Relaxed structures: R-3m NaInSe2(10-11) on I4/mmm Sm2O2Te(101)

2 cells of NaInSe2(10-11) on 2 of Sm2O2Te(101), with [01-1-1] along [1-1-1]; the film is strained by +0.3% and −5.0% in the plane and +1.5% along its normal. The learned potential PET-MAD placed the film on the substrate, for up to three pairs of terminations. DFT then relaxed up to 6 Å on each side of the interface, with the rest of the substrate held and the rest of the film rigid, and the same atoms of each slab alone.

The interface (14 In, 14 Na, 20 O, 28 Se, 20 Sm and 10 Te atoms), relaxed in r2SCAN+rVV10:
106
Lattice="1.9957 6.6445 0 -7.9828 0 0 0 0 56" pbc="T T F"
Sm -3.99 0.414 6.582
Sm 0.001 0.414 6.582
O -5.987 1.346 6.601
O -1.995 1.346 6.601
Te -3.996 4.701 7.512
Te -0.005 4.701 7.512
O -3.991 1.149 8.539
O 0 1.149 8.539
Sm -5.987 2.169 8.713
Sm -1.996 2.169 8.713
Sm -5.987 6.138 10.053
Sm -1.996 6.138 10.053
O -5.987 0.574 10.322
O -1.995 0.574 10.322
Te -3.991 3.597 11.206
Te 0 3.597 11.206
O -5.987 6.619 12.158
O -1.996 6.619 12.158
Sm -5.987 1.059 12.499
Sm -1.996 1.059 12.499
Sm -5.987 4.936 13.72
Sm -1.996 4.936 13.72
O -3.991 6.02 14.061
O 0 6.02 14.061
Te -3.991 2.398 15.013
Te 0 2.398 15.013
O -5.987 5.42 15.965
O -1.996 5.42 15.965
Sm -3.991 6.504 16.306
Sm 0 6.504 16.306
Sm -5.987 3.737 17.527
Sm -1.996 3.737 17.527
O -3.991 4.821 17.868
O 0 4.821 17.868
Te -3.991 1.199 18.82
Te 0 1.199 18.82
O -5.985 4.246 19.767
O -1.998 4.249 19.757
Sm -3.993 5.356 20.06
Sm 0.001 5.352 20.069
Sm -5.981 2.588 21.42
Sm -2.004 2.585 21.386
O -3.981 3.684 21.602
O -0.012 3.657 21.592
Te -3.975 0.121 22.718
Te -0.024 0.143 22.732
O -5.979 3.399 23.52
O -2.008 3.311 23.579
Sm -4.006 4.404 23.692
Sm 0.011 4.363 23.68
Na -2.018 1.565 24.997
Se -3.988 3.609 26.583
Se -0.029 3.608 26.58
In -5.998 5.019 27.667
In -2.013 5.034 27.67
Se -2.004 0.205 28.239
Se -6.01 0.179 28.334
Na -4.008 2.129 29.102
Na -0.015 2.129 29.099
Se -6.017 4.039 30.134
Se -1.996 4.044 30.138
In -4.008 5.791 30.908
In -0.015 5.794 30.924
Se -4.007 0.791 31.816
Se -0.016 0.791 31.816
Na -6.003 2.718 32.649
Na -2.011 2.718 32.649
Se -4.007 4.644 33.481
Se -0.015 4.644 33.481
In -6.003 6.309 34.374
In -2.011 6.309 34.374
Se -6.003 1.329 35.267
Se -2.012 1.329 35.267
Na -4.007 3.256 36.099
Na -0.015 3.256 36.099
Se -6.002 5.182 36.932
Se -2.011 5.182 36.932
In -6.003 0.202 37.825
In -2.011 0.202 37.825
Se -4.007 1.867 38.718
Se -0.016 1.867 38.718
Na -6.003 3.794 39.55
Na -2.011 3.794 39.55
Se -4.007 5.72 40.383
Se -0.015 5.72 40.383
In -4.007 0.741 41.276
In -0.016 0.741 41.276
Se -6.003 2.405 42.168
Se -2.012 2.405 42.168
Na -4.007 4.332 43.001
Na -0.015 4.332 43.001
Se -6.002 6.258 43.833
Se -2.011 6.258 43.833
In -6.003 1.256 44.696
In -2.014 1.251 44.742
Se -4.026 2.993 45.519
Se -0.002 3.007 45.51
Na -6.026 4.858 46.615
Na -1.993 4.891 46.578
Se -6.024 0.202 47.309
Se -1.991 0.233 47.308
In -3.977 2.026 48.015
In -0.034 2.088 48.003
Se -2.028 3.385 49.198
Se -5.975 3.231 49.289
Na -4.058 5.295 49.659

The strained slab of R-3m NaInSe2(10-11) alone (14 In, 14 Na and 28 Se atoms), relaxed in r2SCAN+rVV10:
56
Lattice="1.9957 6.6445 0 -7.9828 0 0 0 0 38.4" pbc="T T F"
Na -1.979 1.775 7.292
Se -4.001 3.715 7.814
Se -0.048 3.83 7.757
In -5.992 4.996 9.023
In -2.046 5.048 9.013
Se -6.029 0.2 9.71
Se -1.995 0.232 9.701
Na -4.032 2.19 10.425
Na -0.001 2.219 10.397
Se -6.024 4.062 11.509
Se -2.002 4.077 11.501
In -4.014 5.826 12.282
In -0.023 5.818 12.326
Se -4.015 0.82 13.192
Se -0.023 0.82 13.192
Na -6.01 2.747 14.024
Na -2.019 2.747 14.024
Se -4.014 4.673 14.857
Se -0.023 4.673 14.857
In -6.01 6.338 15.75
In -2.019 6.338 15.75
Se -6.011 1.358 16.643
Se -2.019 1.358 16.643
Na -4.014 3.285 17.475
Na -0.023 3.285 17.475
Se -6.01 5.211 18.308
Se -2.018 5.211 18.308
In -6.01 0.231 19.2
In -2.019 0.231 19.2
Se -4.015 1.896 20.093
Se -0.023 1.896 20.093
Na -6.01 3.823 20.926
Na -2.019 3.823 20.926
Se -4.014 5.749 21.758
Se -0.023 5.749 21.758
In -4.014 0.769 22.651
In -0.023 0.769 22.651
Se -6.011 2.434 23.544
Se -2.019 2.434 23.544
Na -4.014 4.361 24.376
Na -0.023 4.361 24.376
Se -6.01 6.287 25.209
Se -2.018 6.287 25.209
In -6.01 1.285 26.072
In -2.021 1.28 26.118
Se -4.033 3.022 26.895
Se -0.009 3.036 26.886
Na -6.034 4.887 27.99
Na -2 4.92 27.953
Se -6.032 0.231 28.685
Se -1.998 0.262 28.683
In -3.984 2.055 29.39
In -0.042 2.117 29.378
Se -2.035 3.414 30.574
Se -5.982 3.26 30.664
Na -4.065 5.324 31.035
